Relaxed structures from a DFT study of these cases:
- a layer of atomic O on the Si-terminated IrSi(011) surface; axes b < a < c, 5.1 O atoms/nm²
- subsurface interstitial O under the Si-terminated IrSi(011) surface; axes b < a < c
- inward diffusion of O at the Si-terminated IrSi(011) surface; axes b < a < c
- outward diffusion of O at the Si-terminated IrSi(011) surface; axes b < a < c
- the transition state for diffusion of O into the Si-terminated IrSi(011) surface; axes b < a < c

They can include metastable forms, forms that only their symmetry keeps from distorting, and reference structures, such as a clean host or a free molecule. Many lattices were held, and may come from another functional. Learned potentials proposed many of the starting structures, and made any amorphous part.

A slab (32 Ir, 4 O and 32 Si atoms), relaxed in rev-vdW-DF2 with the first 20 atoms held:
68
Lattice="9.0045 0 0 -2.1388 8.7468 0 0 0 24.1" pbc="T T F"
Si 1.628 0.965 5.5
Si 7.384 2.563 5.5
Si 5.061 5.339 5.5
Si 1.812 6.936 5.5
Ir 3.87 0.513 6.288
Ir 8.356 0.492 6.288
Ir 2.784 4.865 6.288
Ir 7.303 4.887 6.288
Ir 0.675 2.987 6.55
Ir 5.194 3.008 6.55
Ir -0.377 7.381 6.55
Ir 4.108 7.36 6.55
Si 6.166 0.937 7.338
Si 2.918 2.535 7.338
Si 0.594 5.311 7.338
Si 6.351 6.908 7.338
Si 2.835 0.018 8.418
Si 8.591 1.615 8.418
Si 6.268 4.391 8.418
Si 3.02 5.989 8.418
Ir 4.005 3.903 9.181
Ir 2.949 8.307 9.24
Ir -0.48 3.923 9.265
Ir -1.578 8.272 9.265
Ir 1.885 2.005 9.392
Ir 6.373 2.068 9.478
Ir 0.837 6.444 9.491
Ir 5.333 6.397 9.457
Si 1.838 4.332 10.11
Si 4.107 1.605 10.302
Si 7.545 5.965 10.34
Si 5.222 8.721 10.252
Si 4.27 5.017 11.297
Si 0.792 0.665 11.361
Si 7.325 3.421 11.358
Si 1.922 7.865 11.37
Ir 0.602 3.105 11.778
Ir 4.189 7.323 12.144
Ir 2.015 5.533 12.157
Ir -0.413 7.359 12.214
Ir 7.585 1.12 12.293
Ir 5.103 2.984 12.285
Ir 3.17 1.013 12.434
Ir 6.514 5.41 12.54
Si -0.183 4.956 13.03
Si 5.417 0.626 13.247
Si 6.418 7.863 13.3
O 1.865 2.612 13.376
Si 3.096 3.805 13.384
Si 3.234 6.655 14.304
Si -0.021 8.335 14.431
Si 5.443 3.979 14.477
Ir 0.91 6.185 14.748
Ir 7.723 4.43 15.004
Ir 5.542 6.366 15.088
Ir 6.538 1.896 15.2
Ir 2.129 1.806 15.288
Ir 2.288 8.726 15.273
Ir 9.001 0.002 15.522
Ir 3.345 4.412 15.6
Si -0.077 2.429 15.809
Si 4.503 8.305 15.907
Si 4.327 2.267 16.096
Si -1.159 6.652 16.12
O -0.168 3.768 16.88
Si 0.808 5.213 16.905
O 2.285 4.9 17.448
O -0.365 6.258 17.565

A slab (32 Ir, 4 O and 32 Si atoms), relaxed in rev-vdW-DF2 with the first 20 atoms held:
68
Lattice="9.0045 0 0 -2.1388 8.7468 0 0 0 24.1" pbc="T T F"
Si 1.628 0.965 5.5
Si 7.384 2.563 5.5
Si 5.061 5.339 5.5
Si 1.812 6.936 5.5
Ir 3.87 0.513 6.288
Ir 8.356 0.492 6.288
Ir 2.784 4.865 6.288
Ir 7.303 4.887 6.288
Ir 0.675 2.987 6.55
Ir 5.194 3.008 6.55
Ir -0.377 7.381 6.55
Ir 4.108 7.36 6.55
Si 6.166 0.937 7.338
Si 2.918 2.535 7.338
Si 0.594 5.311 7.338
Si 6.351 6.908 7.338
Si 2.835 0.018 8.418
Si 8.591 1.615 8.418
Si 6.268 4.391 8.418
Si 3.02 5.989 8.418
Ir -0.476 3.947 9.223
Ir 3.998 3.915 9.223
Ir -1.567 8.294 9.299
Ir 2.966 8.298 9.253
Ir 1.882 2.03 9.434
Ir 6.41 2.068 9.386
Ir 5.345 6.41 9.523
Ir 0.855 6.453 9.465
Si 4.113 1.549 10.186
Si 1.789 4.339 10.207
Si 7.348 0.008 10.269
Si -1.398 5.987 10.258
Si 7.457 3.497 11.315
Si 4.156 5.18 11.322
Si 0.758 0.744 11.377
Si 1.865 7.924 11.382
Ir 5.148 3.031 11.8
Ir 0.704 3.069 12.068
Ir 1.939 5.617 12.232
Ir -0.443 7.429 12.151
Ir 4.096 7.452 12.236
Ir 3.039 1.193 12.345
Ir 7.549 1.232 12.283
Ir 6.467 5.539 12.36
Si 2.928 3.541 13.047
Si -0.271 4.978 13.111
Si 5.332 0.887 13.192
Si 6.375 7.943 13.168
Si 5.579 3.845 13.946
O 3.952 4.261 14.289
Si 2.93 6.801 14.345
Si -0.249 8.695 14.296
Ir 0.619 6.493 14.738
Ir 1.809 2.296 14.816
Ir 5.282 6.67 14.9
Ir 7.401 4.766 15.04
Ir 4.18 0.29 15.145
Ir 8.726 0.351 15.294
Ir 6.303 2.142 15.36
Si -0.318 2.783 15.675
Si 4.244 8.515 15.842
Si 3.942 2.62 15.91
Ir 2.802 4.776 15.956
Si -1.471 7.064 16.061
O -0.442 4.103 16.815
Si 0.426 5.596 16.917
O -0.764 6.625 17.547
O 1.857 5.282 17.642

A slab (32 Ir, 4 O and 32 Si atoms), relaxed in rev-vdW-DF2 with the first 20 atoms held:
68
Lattice="9.0045 0 0 -2.1388 8.7468 0 0 0 24.1" pbc="T T F"
Si 1.628 0.965 5.5
Si 7.384 2.563 5.5
Si 5.061 5.339 5.5
Si 1.812 6.936 5.5
Ir 3.87 0.513 6.288
Ir 8.356 0.492 6.288
Ir 2.784 4.865 6.288
Ir 7.303 4.887 6.288
Ir 0.675 2.987 6.55
Ir 5.194 3.008 6.55
Ir -0.377 7.381 6.55
Ir 4.108 7.36 6.55
Si 6.166 0.937 7.338
Si 2.918 2.535 7.338
Si 0.594 5.311 7.338
Si 6.351 6.908 7.338
Si 2.835 0.018 8.418
Si 8.591 1.615 8.418
Si 6.268 4.391 8.418
Si 3.02 5.989 8.418
Ir 4.02 3.938 9.189
Ir -1.574 8.33 9.2
Ir 2.943 8.289 9.202
Ir -0.486 3.913 9.261
Ir 1.911 2.073 9.358
Ir 6.392 2.059 9.46
Ir 0.824 6.439 9.454
Ir 5.386 6.389 9.513
Si 1.812 4.35 10.213
Si 4.121 1.587 10.321
Si -1.407 5.941 10.313
Si 5.169 8.705 10.269
Si 1.989 7.743 11.34
Si 0.652 0.394 11.373
Si 7.578 3.313 11.423
Si 4.308 4.869 11.351
O 1.378 1.873 11.704
Ir 4.161 7.186 12.162
Ir -0.258 7.326 12.2
Ir 5.329 2.907 12.278
Ir 7.597 0.925 12.431
Ir 2.121 5.237 12.353
Ir 3.31 0.989 12.507
Ir 6.568 5.441 12.491
Si -0.137 5.054 13.012
Si 5.412 0.446 13.225
Ir 0.263 2.802 13.254
Si 3.118 3.378 13.439
Si 6.474 7.727 13.369
Si 5.486 4.084 14.403
Si 3.365 6.63 14.395
Si 0.072 8.387 14.393
Ir 1.007 6.28 14.762
Ir 6.67 1.973 14.924
Ir 7.762 4.556 14.969
Ir 2.259 1.871 15.123
Ir 5.647 6.383 15.24
Ir 4.543 0.023 15.333
Ir 0.092 0.085 15.478
Ir 3.46 4.391 15.607
Si 0.05 2.514 15.678
Si 4.614 8.375 15.915
Si 4.501 2.313 15.996
Si -1.059 6.742 16.157
O -0.056 3.842 16.752
Si 0.917 5.291 16.895
O 2.379 4.929 17.438
O -0.259 6.304 17.59

A slab (32 Ir, 4 O and 32 Si atoms), relaxed in rev-vdW-DF2 with the first 20 atoms held:
68
Lattice="9.0045 0 0 -2.1388 8.7468 0 0 0 24.1" pbc="T T F"
Si 1.628 0.965 5.5
Si 7.384 2.563 5.5
Si 5.061 5.339 5.5
Si 1.812 6.936 5.5
Ir 3.87 0.513 6.288
Ir 8.356 0.492 6.288
Ir 2.784 4.865 6.288
Ir 7.303 4.887 6.288
Ir 0.675 2.987 6.55
Ir 5.194 3.008 6.55
Ir -0.377 7.381 6.55
Ir 4.108 7.36 6.55
Si 6.166 0.937 7.338
Si 2.918 2.535 7.338
Si 0.594 5.311 7.338
Si 6.351 6.908 7.338
Si 2.835 0.018 8.418
Si 8.591 1.615 8.418
Si 6.268 4.391 8.418
Si 3.02 5.989 8.418
Ir -0.501 3.943 9.231
Ir 2.959 8.315 9.222
Ir 4.015 3.91 9.258
Ir -1.562 8.276 9.285
Ir 1.9 2.018 9.441
Ir 6.409 2.068 9.44
Ir 0.852 6.44 9.474
Ir 5.335 6.4 9.504
Si 4.154 1.594 10.207
Si 1.805 4.328 10.196
Si -1.436 5.966 10.285
Si 5.223 8.73 10.255
Si 4.202 5.071 11.341
Si 1.898 7.9 11.333
Si 0.761 0.725 11.371
Si 7.435 3.464 11.356
Ir 0.676 3.097 11.978
Ir -0.427 7.404 12.12
Ir 5.308 2.902 12.231
Ir 1.948 5.633 12.195
Ir 4.133 7.385 12.207
Ir 3.065 1.104 12.326
Ir 7.597 1.157 12.285
Ir 6.447 5.492 12.439
O 3.297 3.118 12.636
Si -0.271 5.011 13.037
Si 5.402 0.652 13.209
Si 6.405 7.898 13.201
Si 2.239 3.813 13.776
Si 3.063 6.734 14.324
Si -0.176 8.523 14.32
Si 5.273 4.188 14.388
Ir 0.73 6.385 14.714
Ir 7.529 4.647 14.983
Ir 5.368 6.56 14.999
Ir 6.394 2.068 15.051
Ir 4.268 0.141 15.168
Ir 1.959 1.976 15.196
Ir 8.827 0.202 15.361
Si -0.228 2.662 15.643
Ir 3.267 4.579 15.675
Si 4.197 2.426 15.942
Si 4.343 8.482 15.859
Si -1.335 6.88 16.076
O -0.333 3.982 16.769
Si 0.636 5.442 16.88
O 2.095 5.125 17.461
O -0.558 6.471 17.53

A slab (32 Ir, 4 O and 32 Si atoms), relaxed in rev-vdW-DF2 with the first 20 atoms held:
68
Lattice="9.0045 0 0 -2.1388 8.7468 0 0 0 24.1" pbc="T T F"
Si 1.628 0.965 5.5
Si 7.384 2.563 5.5
Si 5.061 5.339 5.5
Si 1.812 6.936 5.5
Ir 3.87 0.513 6.288
Ir 8.356 0.492 6.288
Ir 2.784 4.865 6.288
Ir 7.303 4.887 6.288
Ir 0.675 2.987 6.55
Ir 5.194 3.008 6.55
Ir -0.377 7.381 6.55
Ir 4.108 7.36 6.55
Si 6.166 0.937 7.338
Si 2.918 2.535 7.338
Si 0.594 5.311 7.338
Si 6.351 6.908 7.338
Si 2.835 0.018 8.418
Si 8.591 1.615 8.418
Si 6.268 4.391 8.418
Si 3.02 5.989 8.418
Ir -0.503 3.938 9.159
Ir 3.999 3.899 9.188
Ir 2.95 8.322 9.243
Ir -1.55 8.265 9.286
Ir 6.406 2.055 9.431
Ir 1.863 2.038 9.515
Ir 0.86 6.43 9.472
Ir 5.332 6.398 9.463
Si -1.421 5.939 10.228
Si 5.251 8.736 10.224
Si 4.132 1.625 10.262
Si 1.774 4.31 10.256
Si 7.432 3.374 11.273
Si 4.226 5.031 11.305
Si 1.847 7.931 11.33
Si 0.74 0.816 11.379
Ir 4.091 7.416 12.02
Ir 5.212 2.994 12.127
Ir -0.395 7.431 12.059
O -0.116 3.621 12.151
Ir 2.094 5.583 12.223
Ir 6.442 5.558 12.313
Ir 7.551 1.046 12.353
Ir 2.937 1.273 12.374
Si -0.164 5.152 12.966
Si 5.274 0.667 13.149
Si 6.46 7.821 13.273
Si 2.942 3.547 13.356
Ir 0.417 2.329 13.663
Si 5.652 4.006 14.278
Si 3.505 6.638 14.271
Si 0.224 8.311 14.313
Ir 1.121 6.144 14.761
Ir -1.04 4.369 14.942
Ir 6.814 1.883 15.085
Ir 5.836 6.324 15.137
Ir 2.427 1.786 15.211
Ir 2.524 8.693 15.279
Ir 0.26 0.06 15.434
Ir 3.595 4.404 15.474
Si 4.776 8.292 15.809
Si 4.63 2.309 15.927
Si 0.193 2.519 16.041
Si -0.901 6.589 16.07
Si 1.035 5.088 16.979
O 0.479 3.528 17.347
O 2.613 5.16 17.296
O -0.154 6.172 17.54

A slab (32 Ir, 4 O and 32 Si atoms), relaxed in rev-vdW-DF2 with the first 20 atoms held:
68
Lattice="9.0045 0 0 -2.1388 8.7468 0 0 0 24.1" pbc="T T F"
Si 1.628 0.965 5.5
Si 7.384 2.563 5.5
Si 5.061 5.339 5.5
Si 1.812 6.936 5.5
Ir 3.87 0.513 6.288
Ir 8.356 0.492 6.288
Ir 2.784 4.865 6.288
Ir 7.303 4.887 6.288
Ir 0.675 2.987 6.55
Ir 5.194 3.008 6.55
Ir -0.377 7.381 6.55
Ir 4.108 7.36 6.55
Si 6.166 0.937 7.338
Si 2.918 2.535 7.338
Si 0.594 5.311 7.338
Si 6.351 6.908 7.338
Si 2.835 0.018 8.418
Si 8.591 1.615 8.418
Si 6.268 4.391 8.418
Si 3.02 5.989 8.418
Ir -0.516 3.946 9.177
Ir 4.015 3.912 9.245
Ir -1.575 8.291 9.174
Ir 2.928 8.301 9.23
Ir 1.878 2.026 9.395
Ir 6.405 2.025 9.483
Ir 0.864 6.392 9.525
Ir 5.339 6.436 9.473
Si 1.782 4.246 10.284
Si 7.435 0.034 10.376
Si 4.092 1.522 10.377
Si -1.429 6.017 10.379
Si 7.316 3.544 11.18
Si 1.079 0.368 11.319
Si 4.33 5.043 11.335
Si 2.083 7.691 11.38
Ir 1.42 2.521 12.178
Ir 5.204 2.952 12.16
Ir 4.321 7.305 12.248
Ir -0.175 7.167 12.303
O -0.494 3.235 12.4
Ir 2.149 5.339 12.355
Ir 3.444 0.839 12.625
Ir 8.003 0.911 12.551
Ir 6.587 5.398 12.599
Si -0.087 4.795 13.19
Si 5.744 0.738 13.338
Si 6.672 7.674 13.414
Si 3.188 3.439 13.494
Si 5.559 3.904 14.416
Si 3.352 6.583 14.373
Si 0.1 8.305 14.476
Ir 1.027 6.162 14.839
Ir 2.203 1.849 15.053
Ir 7.763 4.467 15.169
Ir 5.637 6.318 15.187
Ir 2.399 8.714 15.238
Ir 6.67 1.868 15.336
Ir 0.106 0.002 15.545
Si 0.07 2.474 15.732
Ir 3.489 4.383 15.652
Si 4.376 2.228 16.019
Si 4.613 8.265 15.96
Si -1.012 6.694 16.233
O -0.015 3.764 16.894
Si 0.95 5.216 16.986
O 2.428 4.86 17.502
O -0.215 6.257 17.671

A slab (32 Ir, 4 O and 32 Si atoms), relaxed in rev-vdW-DF2 with the first 20 atoms held:
68
Lattice="9.0045 0 0 -2.1388 8.7468 0 0 0 24.1" pbc="T T F"
Si 1.628 0.965 5.5
Si 7.384 2.563 5.5
Si 5.061 5.339 5.5
Si 1.812 6.936 5.5
Ir 3.87 0.513 6.288
Ir 8.356 0.492 6.288
Ir 2.784 4.865 6.288
Ir 7.303 4.887 6.288
Ir 0.675 2.987 6.55
Ir 5.194 3.008 6.55
Ir -0.377 7.381 6.55
Ir 4.108 7.36 6.55
Si 6.166 0.937 7.338
Si 2.918 2.535 7.338
Si 0.594 5.311 7.338
Si 6.351 6.908 7.338
Si 2.835 0.018 8.418
Si 8.591 1.615 8.418
Si 6.268 4.391 8.418
Si 3.02 5.989 8.418
Ir 4.009 3.901 9.218
Ir 2.955 8.311 9.236
Ir -0.477 3.93 9.268
Ir -1.566 8.276 9.281
Ir 1.884 2.02 9.45
Ir 6.402 2.069 9.443
Ir 0.851 6.441 9.459
Ir 5.337 6.396 9.512
Si 4.141 1.6 10.222
Si 1.815 4.333 10.175
Si -1.42 5.972 10.242
Si 5.214 8.726 10.238
Si 7.38 3.463 11.343
Si 4.175 5.098 11.313
Si 0.712 0.738 11.363
Si 1.864 7.905 11.351
Ir 0.655 3.063 11.982
Ir 5.133 3.027 12.083
Ir -0.439 7.441 12.092
Ir 1.992 5.543 12.199
Ir 4.078 7.411 12.169
Ir 2.993 1.214 12.285
Ir 7.513 1.166 12.263
Ir 6.432 5.535 12.358
Si -0.279 5.1 12.917
Si 5.255 0.718 13.184
Si 2.986 3.544 13.206
Si 6.36 7.921 13.222
O 0.554 3.017 14.13
Si 5.308 4.083 14.264
Si 3.118 6.762 14.309
Si -0.074 8.481 14.289
Ir 0.775 6.335 14.64
Ir 7.521 4.64 14.881
Ir 2.127 1.927 15.026
Ir 5.433 6.472 14.988
Ir 6.412 2.006 15.076
Ir 4.319 0.095 15.271
Ir 8.938 0.108 15.421
Ir 3.262 4.473 15.402
Si -0.277 2.493 15.517
Si 4.423 8.409 15.794
Si 4.244 2.397 15.972
Si -1.238 6.783 16.045
O -0.225 3.837 16.57
Si 0.724 5.29 16.744
O 2.188 4.929 17.277
O -0.465 6.281 17.47

A slab (32 Ir, 4 O and 32 Si atoms), relaxed in rev-vdW-DF2 with the first 20 atoms held:
68
Lattice="9.0045 0 0 -2.1388 8.7468 0 0 0 24.1" pbc="T T F"
Si 1.628 0.965 5.5
Si 7.384 2.563 5.5
Si 5.061 5.339 5.5
Si 1.812 6.936 5.5
Ir 3.87 0.513 6.288
Ir 8.356 0.492 6.288
Ir 2.784 4.865 6.288
Ir 7.303 4.887 6.288
Ir 0.675 2.987 6.55
Ir 5.194 3.008 6.55
Ir -0.377 7.381 6.55
Ir 4.108 7.36 6.55
Si 6.166 0.937 7.338
Si 2.918 2.535 7.338
Si 0.594 5.311 7.338
Si 6.351 6.908 7.338
Si 2.835 0.018 8.418
Si 8.591 1.615 8.418
Si 6.268 4.391 8.418
Si 3.02 5.989 8.418
Ir -0.487 3.938 9.233
Ir 4.005 3.898 9.24
Ir 2.957 8.305 9.249
Ir -1.561 8.274 9.295
Ir 1.877 2.02 9.408
Ir 6.405 2.063 9.448
Ir 0.851 6.434 9.49
Ir 5.316 6.408 9.462
Si 4.116 1.588 10.241
Si 1.8 4.317 10.185
Si -1.434 5.967 10.233
Si 5.231 8.739 10.237
Si 4.169 5.118 11.321
Si 1.826 7.903 11.343
Si 0.759 0.714 11.382
Si 7.411 3.479 11.357
Ir 0.726 3.054 11.991
Ir 5.122 3.028 12.068
Ir 4.084 7.443 12.091
Ir 1.968 5.587 12.227
Ir -0.435 7.391 12.201
Ir 3.033 1.146 12.344
Ir 7.552 1.207 12.264
Ir 6.434 5.525 12.286
Si -0.28 5.027 12.982
Si 5.325 0.78 13.137
Si 2.895 3.477 13.103
Si 6.333 7.902 13.175
Si 2.999 6.847 14.206
Si 5.265 4.101 14.264
Si -0.258 8.547 14.333
Ir 0.616 6.442 14.743
Ir 1.836 2.061 14.864
Ir 7.539 4.579 14.942
Ir 5.335 6.475 14.877
Ir 4.194 0.182 15.101
Ir 3.116 4.554 15.15
Ir 6.248 2.1 15.27
O 0.287 3.348 15.294
Ir 8.749 0.204 15.402
Si 3.976 2.483 15.847
Si 4.259 8.412 15.765
Si -1.556 6.811 16.024
Si 8.359 2.423 16.352
O 1.372 5.488 16.541
Si -0.127 4.92 16.945
O -1.052 6.203 17.53
O -0.335 3.44 17.7

A slab (32 Ir, 4 O and 32 Si atoms), relaxed in rev-vdW-DF2 with the first 20 atoms held:
68
Lattice="9.0045 0 0 -2.1388 8.7468 0 0 0 24.1" pbc="T T F"
Si 1.628 0.965 5.5
Si 7.384 2.563 5.5
Si 5.061 5.339 5.5
Si 1.812 6.936 5.5
Ir 3.87 0.513 6.288
Ir 8.356 0.492 6.288
Ir 2.784 4.865 6.288
Ir 7.303 4.887 6.288
Ir 0.675 2.987 6.55
Ir 5.194 3.008 6.55
Ir -0.377 7.381 6.55
Ir 4.108 7.36 6.55
Si 6.166 0.937 7.338
Si 2.918 2.535 7.338
Si 0.594 5.311 7.338
Si 6.351 6.908 7.338
Si 2.835 0.018 8.418
Si 8.591 1.615 8.418
Si 6.268 4.391 8.418
Si 3.02 5.989 8.418
Ir 4.011 3.943 9.197
Ir -1.577 8.336 9.188
Ir 2.942 8.29 9.211
Ir -0.473 3.907 9.262
Ir 1.919 2.069 9.373
Ir 6.391 2.064 9.439
Ir 5.374 6.398 9.48
Ir 0.808 6.451 9.452
Si 1.81 4.361 10.242
Si 4.123 1.579 10.324
Si -1.41 5.944 10.298
Si 5.188 8.717 10.273
Si 1.985 7.701 11.336
Si 0.706 0.299 11.393
Si 7.628 3.284 11.428
Si 4.333 4.842 11.361
O 1.367 1.811 11.75
Ir 4.159 7.163 12.121
Ir 5.384 2.85 12.247
Ir -0.186 7.256 12.324
Ir 2.142 5.19 12.406
Ir 6.595 5.414 12.418
Ir 7.639 0.857 12.463
Ir 3.317 0.965 12.522
Si -0.119 4.978 13.065
Si 5.438 0.428 13.208
Ir 0.236 2.698 13.333
Si 3.117 3.271 13.371
Si 6.491 7.647 13.382
Si 3.389 6.647 14.342
Si 5.577 4.022 14.376
Si 0.095 8.383 14.464
Ir 1.006 6.295 14.866
Ir 6.719 1.934 14.95
Ir 7.897 4.458 15.063
Ir 2.212 1.865 15.165
Ir 5.67 6.303 15.23
Ir 4.575 0.018 15.32
Ir 3.483 4.37 15.412
Ir 0.092 0.042 15.498
Si 4.496 2.318 15.944
Si 4.629 8.319 15.914
Si -0.029 2.461 15.976
Si -1.149 6.677 16.208
O 1.801 5.3 16.618
Si 0.277 4.769 16.995
O 0.242 3.204 17.537
O -0.57 6.048 17.69

A slab (32 Ir, 4 O and 32 Si atoms), relaxed in rev-vdW-DF2 with the first 20 atoms held:
68
Lattice="9.0045 0 0 -2.1388 8.7468 0 0 0 24.1" pbc="T T F"
Si 1.628 0.965 5.5
Si 7.384 2.563 5.5
Si 5.061 5.339 5.5
Si 1.812 6.936 5.5
Ir 3.87 0.513 6.288
Ir 8.356 0.492 6.288
Ir 2.784 4.865 6.288
Ir 7.303 4.887 6.288
Ir 0.675 2.987 6.55
Ir 5.194 3.008 6.55
Ir -0.377 7.381 6.55
Ir 4.108 7.36 6.55
Si 6.166 0.937 7.338
Si 2.918 2.535 7.338
Si 0.594 5.311 7.338
Si 6.351 6.908 7.338
Si 2.835 0.018 8.418
Si 8.591 1.615 8.418
Si 6.268 4.391 8.418
Si 3.02 5.989 8.418
Ir -0.473 3.952 9.116
Ir 3.999 3.942 9.182
Ir -1.579 8.342 9.217
Ir 2.947 8.289 9.245
Ir 1.929 2.023 9.45
Ir 6.359 2.065 9.426
Ir 5.38 6.394 9.486
Ir 0.81 6.462 9.451
Si 1.819 4.349 10.248
Si -1.401 5.981 10.335
Si 5.224 8.721 10.317
Si 4.128 1.559 10.352
Si 7.458 3.376 11.164
Si 1.006 0.273 11.442
Si 4.391 4.752 11.385
Si 2.074 7.623 11.388
O -0.262 2.487 11.784
Ir 4.253 7.089 12.246
Ir 5.421 2.658 12.297
Ir -0.078 7.054 12.369
Ir 7.851 0.712 12.523
Ir 3.143 0.933 12.474
Ir 2.229 5.094 12.45
Ir 6.69 5.218 12.462
Si -0.029 4.832 13.18
Si 5.478 0.369 13.266
Si 3.215 3.153 13.395
Si 6.639 7.5 13.401
Ir 0.84 2.645 13.513
Si 3.478 6.453 14.417
Si 5.673 3.764 14.454
Si 0.248 8.173 14.528
Ir 1.112 6.069 14.954
Ir 6.786 1.702 15.149
Ir -1 4.184 15.122
Ir 5.787 6.082 15.192
Ir 2.404 1.607 15.351
Ir 2.546 8.536 15.392
Ir 3.581 4.144 15.47
Ir -1.896 8.547 15.565
Si 4.778 8.108 15.891
Si 0.136 2.215 16.001
Si 4.627 2.102 16.113
Si -1.061 6.403 16.244
O 1.903 5.074 16.71
Si 0.383 4.519 17.061
O 0.365 2.948 17.577
O -0.504 5.778 17.739
